Relaxed structures from a DFT study of As on Ga's site at the Ga core of the 90° Shockley partial in GaAs (F-43m)

They can include metastable forms and reference structures, such as a clean host or a free molecule. Learned potentials proposed many of the starting structures, and made any amorphous part.

The defect in the dipole's cell (As289Ga287, charge +2), relaxed in r2SCAN:
576
Lattice="19.6274 -19.6999 0.0151 21.968 19.6999 -0.0305 0 0 16.0337" pbc="T T T"
As 20.43 -16.824 0.012
Ga 22.718 -15.993 0.013
As 15.68 -13.532 0.01
As 22.619 -13.537 0.008
Ga 18 -12.71 0.011
As 10.981 -10.256 0.021
As 17.968 -10.248 0.007
Ga 20.288 -9.436 0.004
As 20.326 -6.976 0.003
As 27.2 -6.99 -0.003
Ga 22.644 -6.154 0
Ga 29.505 -6.204 0.017
Ga 8.595 -6.125 0.015
As 8.498 -3.663 0.017
As 22.768 -3.693 -0.003
As 29.563 -3.747 0.01
Ga 3.807 -2.868 0.016
Ga 18.204 -2.878 -0.004
As 18.569 -0.431 -0.003
Ga 1.102 0.417 0.023
As 35.447 2.824 0.003
As 21.16 2.877 -0.008
Ga 16.698 3.731 -0.003
Ga 23.494 3.715 -0.009
Ga 37.757 3.709 -0.012
As 30.605 6.103 0.03
As 16.696 6.166 0.001
As 23.591 6.167 -0.005
Ga 19.005 6.98 -0.005
Ga 25.922 6.979 0
Ga 32.942 6.953 -0.001
As 12.135 9.407 -0.014
As 19.019 9.427 0
As 25.951 9.439 -0.003
Ga 14.43 10.203 0.024
Ga 21.32 10.26 -0.008
Ga 28.277 10.259 0.01
As 21.279 12.714 -0.011
As 28.247 12.725 -0.006
Ga 16.689 13.461 -0.011
Ga 23.582 13.54 -0.013
As 23.472 15.996 -0.022
Ga 18.849 16.796 -0.021
As 3.447 -0.417 0.084
Ga 7.916 0.413 0.065
Ga 30.593 3.618 0.084
As 14.404 12.64 0.067
Ga 31.874 -3.019 0.214
As 13.888 0.59 0.164
As 32.431 -0.63 0.723
Ga 11.279 0.625 1.537
As 34.724 -0.62 1.741
Ga 12.171 -6.083 1.944
As 12.218 -3.59 1.856
As 28.794 -0.478 1.947
Ga 24.343 0.429 1.93
As 10.943 2.996 1.905
Ga 8.69 7.019 1.946
As 16.982 -16.817 2.012
Ga 19.285 -15.984 2.017
As 19.168 -13.531 2.013
As 26.039 -13.502 1.991
Ga 14.473 -12.749 2.016
Ga 21.472 -12.713 2.01
As 14.467 -10.264 2.009
As 21.438 -10.258 2.006
As 28.303 -10.254 1.988
Ga 30.614 -9.511 2
Ga 9.816 -9.4 2.029
Ga 16.8 -9.438 2.014
Ga 23.739 -9.433 2.006
As 30.606 -7.085 2.006
As 16.842 -6.965 2.017
As 23.769 -6.981 2.003
As 9.822 -6.906 2.017
Ga 19.181 -6.158 2.008
Ga 26.074 -6.175 1.999
As 5.023 -3.67 2.028
As 19.312 -3.695 2.013
As 26.168 -3.718 1.995
Ga 35.106 -3.039 2.007
Ga 21.653 -2.859 1.997
Ga 28.473 -2.935 2.011
Ga 14.641 -2.843 1.952
As 15.198 -0.376 2.01
As 21.985 -0.411 1.983
Ga 39.271 0.43 1.972
Ga 17.534 0.453 1.994
As 4.235 2.873 2.002
As 17.741 2.89 2.016
As 24.647 2.875 1.985
Ga 34.158 3.571 2.008
Ga 20.056 3.715 2.001
Ga 27.021 3.671 1.996
Ga 6.482 3.761 1.969
Ga 13.22 3.798 2.01
As 27.093 6.139 1.999
As 34.103 6.072 1.995
As 13.272 6.217 1.988
As 20.135 6.162 2.001
Ga 29.441 6.941 2.04
Ga 15.577 6.98 2.011
Ga 22.447 6.994 2
As 15.58 9.412 2.022
As 22.476 9.449 2
As 29.463 9.428 2.014
Ga 17.872 10.236 2.006
Ga 24.792 10.273 2
As 17.831 12.682 2.005
As 24.762 12.733 1.995
Ga 20.116 13.521 1.995
Ga 27.079 13.568 2.001
As 20.004 15.974 1.983
Ga 22.283 16.815 1.981
As 21.957 19.271 1.987
Ga 32.891 -6.306 2.114
Ga 7.338 -2.794 2.062
Ga 4.643 0.427 2.069
As 31.712 2.769 2.137
As 32.855 -3.876 2.238
As 7.038 -0.338 2.205
Ga 31.038 0.395 2.453
As 11.775 -0.401 3.708
Ga 11.156 -2.812 3.924
As 38.076 -0.432 3.914
Ga 27.652 0.404 3.901
Ga 35.693 0.413 3.879
As 9.84 6.251 3.944
As 20.437 -16.823 4.019
Ga 22.725 -15.991 4.024
As 15.677 -13.543 4.015
As 22.615 -13.542 4.015
Ga 17.998 -12.718 4.015
Ga 24.902 -12.718 4.011
As 10.982 -10.264 4.026
As 17.97 -10.257 4.013
As 24.862 -10.273 4.008
Ga 27.156 -9.476 3.998
Ga 13.305 -9.396 4.005
Ga 20.289 -9.441 4.01
As 20.328 -6.982 4.008
As 27.158 -7.044 4.004
As 13.322 -6.902 3.985
Ga 29.468 -6.337 4.01
Ga 22.642 -6.155 4.005
Ga 15.672 -6.101 4.005
Ga 8.667 -6.018 4.03
As 29.461 -3.923 3.999
As 36.237 -3.772 4.03
As 22.762 -3.699 4
As 15.768 -3.614 4.013
As 8.681 -3.505 4.034
Ga 3.782 -2.877 4.021
Ga 25.078 -2.876 3.996
Ga 18.163 -2.85 4.006
As 3.444 -0.422 4.021
As 25.352 -0.423 3.971
Ga 1.124 0.423 3.996
Ga 14.055 0.446 4.047
Ga 20.868 0.428 4.005
As 28.155 2.827 4.023
As 14.302 2.891 3.984
As 21.164 2.875 4.002
As 35.418 2.856 3.996
As 7.565 2.997 3.998
Ga 16.605 3.706 4.016
Ga 23.501 3.707 3.993
Ga 37.755 3.698 3.978
Ga 9.829 3.832 3.978
As 16.688 6.15 4.014
As 23.601 6.167 3.998
Ga 32.944 6.941 4.008
Ga 12.138 7.008 4.002
Ga 18.992 6.97 4.007
Ga 25.933 6.988 4
As 12.133 9.434 4.003
As 19.015 9.417 4.006
As 25.971 9.457 4
Ga 14.44 10.192 4.036
Ga 21.314 10.254 4.004
Ga 28.302 10.296 4.01
As 21.273 12.707 3.999
As 28.302 12.781 4
Ga 16.689 13.479 4.017
Ga 23.574 13.532 3.996
As 23.455 15.986 3.987
Ga 18.851 16.816 3.98
As 18.498 -0.404 4.052
Ga 30.577 3.61 4.132
As 30.6 6.096 4.072
As 14.423 12.619 4.076
Ga 31.67 -3.047 4.242
Ga 8.059 0.61 4.3
As 31.156 -0.642 4.771
Ga 10.287 0.611 5.363
As 28.854 -0.627 5.76
As 34.78 -0.483 5.927
Ga 39.25 0.419 5.928
As 10.944 2.926 5.92
As 16.959 -16.825 6.016
Ga 19.269 -15.995 6.022
As 19.158 -13.538 6.023
As 26.04 -13.501 6.027
Ga 14.51 -12.704 6.019
Ga 21.465 -12.721 6.021
As 21.429 -10.265 6.018
As 28.307 -10.255 6.002
As 14.485 -10.234 6.007
Ga 30.611 -9.489 6.026
Ga 9.818 -9.401 6.03
Ga 16.812 -9.416 6.01
Ga 23.73 -9.443 6.011
As 30.606 -7.06 6.035
As 23.754 -6.994 6.012
As 9.825 -6.908 6.03
As 16.847 -6.949 6
Ga 26.059 -6.204 6.009
Ga 12.169 -6.066 6.01
Ga 19.185 -6.15 6.007
As 26.128 -3.758 6.009
As 4.995 -3.702 6.016
As 19.312 -3.692 6.001
As 12.223 -3.572 6.013
Ga 28.428 -3.032 5.985
Ga 21.651 -2.862 6.002
Ga 35.08 -2.947 6.017
Ga 7.296 -2.814 6.024
As 21.977 -0.414 6.003
Ga 24.304 0.44 5.989
As 4.227 2.878 6.017
As 17.708 2.868 6.015
As 24.626 2.883 6.006
Ga 13.226 3.733 5.996
Ga 20.029 3.697 6.003
Ga 26.984 3.699 5.999
Ga 34.238 3.688 6.038
Ga 6.486 3.761 6.028
As 13.26 6.171 5.994
As 20.13 6.152 6.008
As 27.081 6.159 6.012
As 34.157 6.151 6.011
Ga 8.699 7.012 5.971
Ga 15.559 6.968 6.022
Ga 22.444 6.981 6.003
Ga 29.425 6.97 6.048
As 15.577 9.405 6.038
As 22.472 9.436 6.005
As 29.458 9.447 6.022
Ga 17.873 10.224 6.011
Ga 24.788 10.257 6.004
As 17.841 12.667 6.009
As 24.751 12.716 5.999
Ga 20.119 13.53 6.001
Ga 27.065 13.543 5.999
As 20.006 15.987 5.989
Ga 22.288 16.826 5.99
As 21.976 19.285 5.966
Ga 32.9 -6.294 6.09
Ga 14.631 -2.784 6.052
As 6.745 -0.403 6.101
Ga 4.462 0.417 6.059
Ga 17.331 0.429 6.064
As 32.869 -3.861 6.171
As 14.936 -0.333 6.181
As 31.912 2.822 6.151
Ga 32.554 0.439 6.46
As 10.188 -0.394 7.652
Ga 10.804 -2.783 7.918
As 25.505 -0.421 7.93
Ga 27.903 0.417 7.893
Ga 35.933 0.389 7.882
Ga 9.861 3.779 7.936
As 20.428 -16.824 8.028
Ga 22.716 -15.993 8.03
As 15.68 -13.531 8.027
As 22.62 -13.537 8.025
Ga 17.998 -12.704 8.027
Ga 24.9 -12.677 8.019
As 10.981 -10.254 8.038
As 17.965 -10.239 8.022
As 24.877 -10.235 8.016
Ga 13.313 -9.42 8.015
Ga 20.286 -9.431 8.021
Ga 27.179 -9.434 8.006
As 20.321 -6.971 8.018
As 27.201 -6.989 8.015
As 13.353 -6.944 7.992
Ga 22.639 -6.151 8.015
Ga 29.507 -6.208 8.034
Ga 8.592 -6.124 8.035
Ga 15.698 -6.138 8.014
As 29.565 -3.75 8.027
As 36.229 -3.796 8.004
As 8.498 -3.665 8.037
As 15.827 -3.678 8.007
As 22.761 -3.69 8.011
Ga 3.807 -2.866 8.033
Ga 18.189 -2.867 8.012
Ga 25.084 -2.862 8.006
As 18.536 -0.423 8.006
As 38.229 -0.437 7.967
Ga 1.102 0.417 8.04
Ga 20.86 0.428 7.993
As 35.448 2.825 8.02
As 7.624 2.881 8.003
As 21.151 2.874 8.009
As 28.191 2.856 7.98
As 14.371 3.002 8.01
Ga 23.484 3.712 8.007
Ga 37.758 3.71 8.005
Ga 16.651 3.763 8.015
As 30.605 6.104 8.046
As 9.839 6.209 7.963
As 16.718 6.192 8.021
As 23.588 6.165 8.012
Ga 12.134 6.988 7.995
Ga 19.013 6.999 8.013
Ga 25.919 6.977 8.017
Ga 32.941 6.955 8.016
As 12.135 9.413 8.003
As 19.028 9.441 8.018
As 25.95 9.437 8.014
Ga 14.431 10.208 8.042
Ga 21.325 10.268 8.009
Ga 28.275 10.258 8.027
As 21.282 12.721 8.006
As 28.245 12.723 8.011
Ga 16.69 13.464 8.006
Ga 23.584 13.544 8.004
As 23.472 15.998 7.995
Ga 18.85 16.798 7.996
As 3.446 -0.416 8.098
Ga 7.897 0.403 8.081
Ga 30.592 3.618 8.1
As 14.405 12.644 8.084
Ga 31.874 -3.02 8.231
Ga 13.885 0.626 8.285
As 32.432 -0.631 8.74
Ga 11.641 0.615 9.316
As 34.725 -0.62 9.758
As 12.235 -3.57 9.869
Ga 24.337 0.43 9.942
As 10.97 2.933 9.913
As 16.982 -16.816 10.029
Ga 19.285 -15.982 10.033
As 19.168 -13.529 10.028
As 26.042 -13.506 10.007
Ga 14.472 -12.746 10.033
Ga 21.472 -12.712 10.026
As 14.466 -10.261 10.026
As 21.437 -10.257 10.022
As 28.304 -10.256 10.005
Ga 30.615 -9.513 10.021
Ga 9.818 -9.394 10.046
Ga 16.798 -9.429 10.031
Ga 23.738 -9.431 10.022
As 30.608 -7.087 10.026
As 16.836 -6.955 10.035
As 23.767 -6.979 10.018
As 9.827 -6.9 10.033
Ga 19.176 -6.153 10.025
Ga 26.072 -6.173 10.015
Ga 12.173 -6.057 9.96
As 5.022 -3.672 10.044
As 19.305 -3.69 10.027
As 26.166 -3.717 10.01
Ga 35.107 -3.039 10.024
Ga 21.646 -2.857 10.014
Ga 28.472 -2.936 10.026
Ga 14.672 -2.812 9.99
As 28.792 -0.479 9.96
As 21.98 -0.41 9.99
Ga 17.509 0.422 10.034
Ga 39.274 0.431 9.99
As 4.232 2.872 10.018
As 17.729 2.874 10.014
As 24.646 2.875 9.999
Ga 34.159 3.572 10.024
Ga 20.035 3.708 10.015
Ga 27.019 3.671 10.011
Ga 6.482 3.756 9.978
Ga 13.206 3.832 9.972
As 27.093 6.14 10.015
As 34.103 6.073 10.011
As 13.274 6.243 10.016
As 20.136 6.159 10.016
Ga 8.696 7.016 9.96
Ga 15.578 6.993 10.021
Ga 22.446 6.992 10.017
As 15.584 9.423 10.041
As 22.476 9.448 10.016
As 29.465 9.43 10.031
Ga 17.875 10.244 10.022
Ga 24.791 10.272 10.017
As 17.834 12.689 10.022
As 24.762 12.732 10.012
Ga 20.119 13.525 10.012
Ga 27.078 13.567 10.018
As 20.006 15.977 10
Ga 22.285 16.817 9.998
As 21.962 19.273 10.006
Ga 32.891 -6.305 10.132
Ga 7.339 -2.797 10.08
As 15.221 -0.403 10.075
Ga 4.639 0.426 10.086
Ga 29.441 6.942 10.057
As 7.026 -0.344 10.222
As 31.712 2.769 10.153
As 32.856 -3.876 10.256
Ga 31.037 0.395 10.468
As 11.754 -0.362 11.652
Ga 11.176 -2.758 11.925
As 38.076 -0.432 11.931
Ga 27.652 0.405 11.915
Ga 35.693 0.413 11.896
Ga 9.844 3.814 11.928
As 20.438 -16.823 12.036
Ga 22.726 -15.992 12.039
As 15.677 -13.543 12.031
As 22.615 -13.543 12.031
Ga 17.998 -12.717 12.031
Ga 24.903 -12.718 12.023
As 10.983 -10.264 12.043
As 17.97 -10.256 12.028
As 24.862 -10.274 12.023
Ga 27.156 -9.476 12.012
Ga 13.304 -9.393 12.022
Ga 20.289 -9.441 12.026
As 20.327 -6.982 12.023
As 27.157 -7.044 12.019
As 13.322 -6.899 11.999
Ga 29.467 -6.337 12.027
Ga 22.641 -6.154 12.021
Ga 15.676 -6.109 12.041
Ga 8.671 -6.01 12.042
As 29.46 -3.922 12.015
As 36.237 -3.771 12.048
As 22.762 -3.698 12.014
As 15.775 -3.627 12.046
As 8.696 -3.498 12.047
Ga 3.783 -2.877 12.036
Ga 18.168 -2.854 12.032
Ga 25.078 -2.875 12.011
As 3.451 -0.421 12.045
As 25.352 -0.422 11.984
Ga 1.129 0.423 12.018
Ga 14.033 0.428 12.033
Ga 20.899 0.428 12.029
As 28.155 2.827 12.038
As 14.297 2.881 11.958
As 21.17 2.877 12.012
As 35.418 2.856 12.012
As 7.569 2.997 12.008
Ga 16.595 3.7 12.002
Ga 23.504 3.71 12.008
Ga 37.755 3.698 11.995
As 16.688 6.146 12.022
As 9.842 6.238 11.957
As 23.603 6.169 12.015
Ga 32.944 6.941 12.024
Ga 12.135 7.008 12.019
Ga 18.992 6.969 12.017
Ga 25.935 6.99 12.017
As 12.132 9.434 12.03
As 19.015 9.417 12.021
As 25.973 9.459 12.017
Ga 21.314 10.254 12.02
Ga 28.304 10.299 12.026
As 21.273 12.707 12.016
As 28.306 12.784 12.016
Ga 16.689 13.479 12.035
Ga 23.574 13.533 12.013
As 23.456 15.986 12.004
Ga 18.852 16.816 11.997
As 18.546 -0.412 12.065
Ga 30.576 3.61 12.148
As 30.6 6.096 12.089
Ga 14.439 10.192 12.053
As 14.423 12.619 12.095
Ga 31.67 -3.047 12.259
Ga 8.045 0.607 12.307
As 31.155 -0.642 12.786
Ga 10.297 0.629 13.314
As 28.853 -0.626 13.776
As 34.778 -0.484 13.943
Ga 39.249 0.419 13.946
As 10.923 2.933 13.919
Ga 13.203 3.707 13.943
As 16.96 -16.825 14.034
Ga 19.27 -15.995 14.038
As 19.159 -13.539 14.038
As 26.039 -13.501 14.042
Ga 14.509 -12.706 14.035
Ga 21.465 -12.722 14.037
As 21.429 -10.266 14.033
As 28.305 -10.256 14.017
As 14.485 -10.236 14.022
Ga 30.608 -9.487 14.045
Ga 9.818 -9.401 14.046
Ga 16.815 -9.428 14.03
Ga 23.73 -9.443 14.026
As 16.855 -6.964 14.024
As 23.755 -6.994 14.027
As 9.825 -6.907 14.044
Ga 19.19 -6.157 14.027
Ga 26.059 -6.204 14.025
Ga 12.17 -6.071 14.023
As 26.128 -3.757 14.024
As 4.998 -3.701 14.033
As 19.322 -3.699 14.02
As 12.21 -3.573 14.023
Ga 28.428 -3.03 14.001
Ga 21.662 -2.864 14.022
Ga 35.079 -2.947 14.034
Ga 7.302 -2.821 14.028
As 22.001 -0.417 14.027
Ga 24.321 0.441 14.01
As 4.23 2.878 14.033
As 17.726 2.887 14.008
As 24.631 2.885 14.021
Ga 20.052 3.707 14.015
Ga 26.988 3.7 14.016
Ga 6.487 3.762 14.033
As 13.265 6.15 14.017
As 20.133 6.157 14.021
As 27.083 6.16 14.029
As 34.156 6.151 14.027
Ga 8.697 7.01 13.974
Ga 15.561 6.96 14.026
Ga 22.448 6.984 14.019
As 22.473 9.438 14.022
As 29.459 9.448 14.038
Ga 17.871 10.219 14.026
Ga 24.789 10.259 14.021
As 17.84 12.663 14.026
As 24.753 12.717 14.016
Ga 20.117 13.527 14.018
Ga 27.067 13.544 14.013
As 20.006 15.985 14.006
Ga 22.287 16.825 14.007
As 21.975 19.284 13.984
As 30.604 -7.058 14.054
Ga 32.899 -6.294 14.108
Ga 14.615 -2.837 14.089
As 6.763 -0.407 14.126
Ga 4.473 0.418 14.085
Ga 17.442 0.456 14.076
Ga 34.238 3.687 14.054
Ga 29.427 6.971 14.065
As 15.576 9.397 14.054
As 32.867 -3.861 14.188
As 15.033 -0.349 14.158
As 31.912 2.821 14.167
Ga 32.553 0.439 14.475
As 10.248 -0.391 15.655
Ga 10.81 -2.803 15.943
Ga 27.908 0.417 15.912
Ga 35.931 0.388 15.898
Ga 9.843 3.798 15.92
Ga 24.898 -12.677 16.034
As 24.876 -10.235 16.032
Ga 13.314 -9.428 16.031
Ga 27.178 -9.435 16.021
As 13.352 -6.951 16.006
Ga 15.701 -6.16 16.033
As 36.228 -3.798 16.021
As 15.837 -3.693 16.03
Ga 25.089 -2.863 16.024
As 25.514 -0.421 15.952
As 38.226 -0.439 15.983
Ga 20.892 0.43 16.015
As 7.619 2.884 16.02
As 28.192 2.856 15.997
As 14.359 2.987 16.021
As 9.833 6.22 15.978
Ga 12.132 6.981 16.006
